Relaxed crystal structures

KCoO2 (P41212), relaxed in r2SCAN+U:
{"group": "P4_12_12", "cell": {"a": 5.454, "c": 8.233}, "sites": [["Co", "4a", 0.2847, 0.2847, 0], ["K", "4a", 0.7333, 0.7333, 0], ["O", "8b", 0.2535, 0.1193, 0.1887]]}

CoMnO2(OH)2 (Fdd2), relaxed in r2SCAN+U:
{"group": "Fdd2", "cell": {"a": 9.761, "b": 8.53, "c": 6.003}, "sites": [["Co", "8a", 0, 0, 0], ["Mn", "8a", 0, 0, 0.4941], ["O", "16b", 0.1809, 0.1202, 0.9799], ["O", "16b", 0.1678, 0.1233, 0.5127], ["H", "16b", 0.242, 0.0243, 0.9867]]}

CoCrO2(OH)2 (Fdd2), relaxed in r2SCAN+U:
{"group": "Fdd2", "cell": {"a": 9.547, "b": 8.481, "c": 5.831}, "sites": [["Co", "8a", 0, 0, 0], ["Cr", "8a", 0, 0, 0.484], ["O", "16b", 0.1749, 0.1188, -0.0006], ["O", "16b", 0.1773, 0.1213, 0.4876], ["H", "16b", 0.2385, 0.0183, -0.0035]]}

CoFeO2(OH)2 (Fdd2), relaxed in r2SCAN+U:
{"group": "Fdd2", "cell": {"a": 9.849, "b": 8.734, "c": 6.02}, "sites": [["Co", "8a", 0, 0, 0], ["Fe", "8a", 0, 0, 0.4739], ["O", "16b", 0.1777, 0.1192, -0.0103], ["O", "16b", 0.1729, 0.1225, 0.4851], ["H", "16b", 0.2387, 0.0256, 0.9891]]}
